Relaxed point defects in TcMoGe2Si2 (P21/c)

Each is one defect in a periodic cell, named by the atoms that it adds and removes. Nearby atoms may have rearranged, and its site needn't be the most stable one. Unless it was free, the lattice is the bulk crystal's, which may come from another functional.

One interstitial H atom (Ge16HMo8Si16Tc8), relaxed in r2SCAN with the lattice free:
49
Lattice="-6.6751 -0.0027 -6.332 6.6967 -0.005 -6.3086 -0.0094 -8.3418 6.3152" pbc="T T T"
Ge -2.487 -1.063 -9.037
Ge 0.855 -1.048 -9.015
Tc -0.793 -2.84 -8.106
Mo 2.5 -2.799 -7.967
Si -0.816 -0.485 -7.066
Si -4.158 -0.361 -7.094
Si 2.525 -0.363 -7.082
Ge -0.826 -5.103 -6.774
Ge -2.438 -3.008 -5.961
Ge 0.786 -2.993 -5.97
Ge 4.263 -3.043 -5.952
Si 0.848 -7.974 -5.429
Mo -2.475 -5.572 -4.768
Tc 0.826 -5.49 -4.846
Mo -4.184 -1.399 -4.749
Mo 2.495 -1.399 -4.74
Tc -0.803 -1.316 -4.662
Tc 5.887 -1.311 -4.647
Si -4.188 -3.844 -4.05
Si -0.805 -3.794 -4.062
Si 2.491 -3.844 -4.04
Si 5.882 -3.788 -4.046
Ge -0.748 -7.181 -3.533
Ge 2.448 -7.205 -3.544
Ge -2.493 -1.067 -2.72
Ge 0.836 -1.056 -2.704
Si -5.845 -4.657 -2.451
Si 0.842 -4.667 -2.443
Si -2.505 -4.537 -2.425
Si 4.179 -4.526 -2.416
Tc -0.804 -2.864 -1.795
Mo 2.485 -2.794 -1.647
Mo -2.474 -6.966 -1.542
Mo 4.206 -6.961 -1.518
Tc -5.878 -7.022 -1.393
Tc 0.824 -7.019 -1.405
H 5.877 -7.133 -0.727
Si -0.827 -0.616 -0.712
Ge -4.173 -5.234 -0.472
Ge -0.823 -5.222 -0.485
Ge 2.499 -5.23 -0.461
Ge 0.763 -3.017 0.349
Si -2.482 -8.011 0.85
Si 0.819 -7.959 0.869
Si 4.191 -8.02 0.877
Tc 0.814 -5.487 1.487
Mo -2.485 -5.566 1.56
Ge -0.764 -7.181 2.766
Ge 2.438 -7.202 2.774
